Relaxed surfaces of CaCu5 (P6/mmm)

Miller indices refer to the conventional cell with roughly a = 5.0 Å, c = 4.0 Å. A slab's termination, or an adsorbate's site, needn't be the most stable one. Unless it was free, the lattice is the bulk crystal's, which may come from another functional.

A (10-10) slab with Ca4 beyond the crystal's formula (Ca8Cu20), relaxed in r2SCAN:
28
Lattice="3.9895 0 0 0 10.119 0 0 0 23.7833" pbc="T T F"
Ca 1.995 7.589 6.743
Ca 0 0.377 7.448
Ca 0 4.682 7.448
Cu 1.995 2.53 7.738
Cu 0 7.589 8.904
Cu 0 2.53 9.173
Cu 1.995 6.326 9.57
Cu 1.995 8.852 9.57
Cu 1.995 1.224 9.775
Cu 1.995 3.836 9.775
Cu 0 5.115 10.393
Cu 0 10.064 10.393
Ca 0 2.53 11.892
Cu 1.995 5.148 11.892
Ca 0 7.589 11.892
Cu 1.995 10.031 11.892
Cu 0 5.115 13.391
Cu 0 10.064 13.391
Cu 1.995 1.224 14.008
Cu 1.995 3.836 14.008
Cu 1.995 6.326 14.214
Cu 1.995 8.852 14.214
Cu 0 2.53 14.61
Cu 0 7.589 14.879
Cu 1.995 2.53 16.045
Ca 0 0.377 16.335
Ca 0 4.682 16.335
Ca 1.995 7.589 17.041

A (10-10) slab with Ca2Cu2 beyond the crystal's formula (Ca4Cu12), relaxed in r2SCAN:
16
Lattice="3.9895 0 0 0 5.0595 0 0 0 28.165" pbc="T T F"
Ca 0 2.214 8.151
Cu 1.995 0.974 9.823
Cu 1.995 3.453 9.823
Cu 0 4.743 10.321
Ca 0 2.214 11.842
Cu 1.995 4.743 11.918
Cu 0 4.743 13.387
Cu 1.995 0.949 14.083
Cu 1.995 3.478 14.083
Cu 0 2.214 14.778
Cu 1.995 2.214 16.247
Ca 0 4.743 16.323
Cu 0 2.214 17.844
Cu 1.995 0.923 18.342
Cu 1.995 3.504 18.342
Ca 0 4.743 20.014

A (10-10) slab with Ca2 beyond the crystal's formula (Ca8Cu30), relaxed in r2SCAN:
38
Lattice="6.4432 0 0 1.5028 6.2655 0 0 0 28.165" pbc="T T F"
Ca 0.008 0.002 7.556
Cu 0.76 3.14 7.634
Ca 3.977 3.14 7.556
Cu 1.997 1.563 9.051
Cu 5.959 4.71 9.051
Cu 4.208 0.778 9.668
Cu 6.167 2.322 9.659
Cu 1.79 3.952 9.66
Cu 3.748 5.496 9.664
Cu 0.005 0.005 10.424
Cu 3.979 3.136 10.424
Ca 1.987 1.57 11.904
Cu 5.2 1.56 11.888
Cu 2.754 4.711 11.883
Ca 5.964 4.699 11.904
Cu 0 0 13.34
Cu 3.973 3.133 13.34
Cu 4.213 0.782 14.093
Cu 6.201 2.35 14.083
Cu 1.746 3.917 14.072
Cu 3.731 5.482 14.083
Cu 1.987 1.566 14.825
Cu 5.96 4.699 14.825
Ca 6.439 0 16.261
Cu 0.76 3.139 16.277
Ca 3.972 3.129 16.261
Cu 4.709 6.253 16.282
Cu 1.981 1.563 17.741
Cu 5.955 4.695 17.741
Cu 4.17 0.748 18.505
Cu 6.236 2.377 18.506
Cu 1.751 3.921 18.497
Cu 3.714 5.469 18.501
Cu 3.962 3.136 19.114
Cu 1.503 6.254 19.114
Cu 5.199 1.56 20.531
Ca 1.983 1.559 20.609
Ca 5.952 4.697 20.609

A (10-10) slab with CaCu beyond the crystal's formula (Ca4Cu16), relaxed in r2SCAN:
20
Lattice="3.9895 0 0 0 5.0595 0 0 0 28.165" pbc="T T F"
Ca 0 0 7.453
Cu 1.995 2.53 7.621
Cu 0 2.53 8.988
Cu 1.995 1.242 9.685
Cu 1.995 3.817 9.685
Cu 0 0 10.413
Cu 1.995 0 11.888
Ca 0 2.53 11.894
Cu 0 0 13.344
Cu 1.995 1.265 14.083
Cu 1.995 3.795 14.083
Cu 0 2.53 14.821
Ca 0 0 16.271
Cu 1.995 2.53 16.277
Cu 0 2.53 17.752
Cu 1.995 1.288 18.48
Cu 1.995 3.772 18.48
Cu 0 0 19.177
Cu 1.995 0 20.544
Ca 0 2.53 20.712

A (10-10) slab with Ca2Cu4 beyond the crystal's formula (Ca4Cu14), relaxed in r2SCAN:
18
Lattice="3.9895 0 0 0 5.0595 0 0 0 28.165" pbc="T T F"
Ca 0 0 7.651
Cu 0 2.53 9.117
Cu 1.995 1.258 9.634
Cu 1.995 3.801 9.634
Cu 0 0 10.436
Cu 1.995 0 11.882
Ca 0 2.53 11.918
Cu 0 0 13.336
Cu 1.995 1.265 14.083
Cu 1.995 3.795 14.083
Cu 0 2.53 14.829
Ca 0 0 16.247
Cu 1.995 2.53 16.283
Cu 0 2.53 17.729
Cu 1.995 1.272 18.531
Cu 1.995 3.788 18.531
Cu 0 0 19.048
Ca 0 2.53 20.514

A (10-10) slab with Ca4 beyond the crystal's formula (Ca8Cu20), relaxed in r2SCAN:
28
Lattice="5.0595 0 0 0 7.979 0 0 0 23.7833" pbc="T T F"
Ca 2.53 1.995 6.749
Ca 0 4.227 7.569
Cu 2.53 5.984 7.637
Ca 0 7.741 7.569
Cu 2.53 0.004 8.992
Cu 2.53 3.986 8.992
Cu 1.255 1.995 9.594
Cu 3.804 1.995 9.594
Cu 1.258 5.984 9.766
Cu 3.801 5.984 9.766
Cu 0 0.012 10.442
Cu 0 3.978 10.442
Cu 0 1.995 11.85
Ca 2.53 0 11.892
Ca 2.53 3.989 11.892
Cu 0 5.984 11.934
Cu 0 4.001 13.341
Cu 0 7.967 13.341
Cu 1.258 1.995 14.017
Cu 3.801 1.995 14.017
Cu 1.255 5.984 14.189
Cu 3.804 5.984 14.189
Cu 2.53 3.993 14.792
Cu 2.53 7.975 14.792
Cu 2.53 1.995 16.146
Ca 0 0.238 16.214
Ca 0 3.752 16.214
Ca 2.53 5.984 17.035
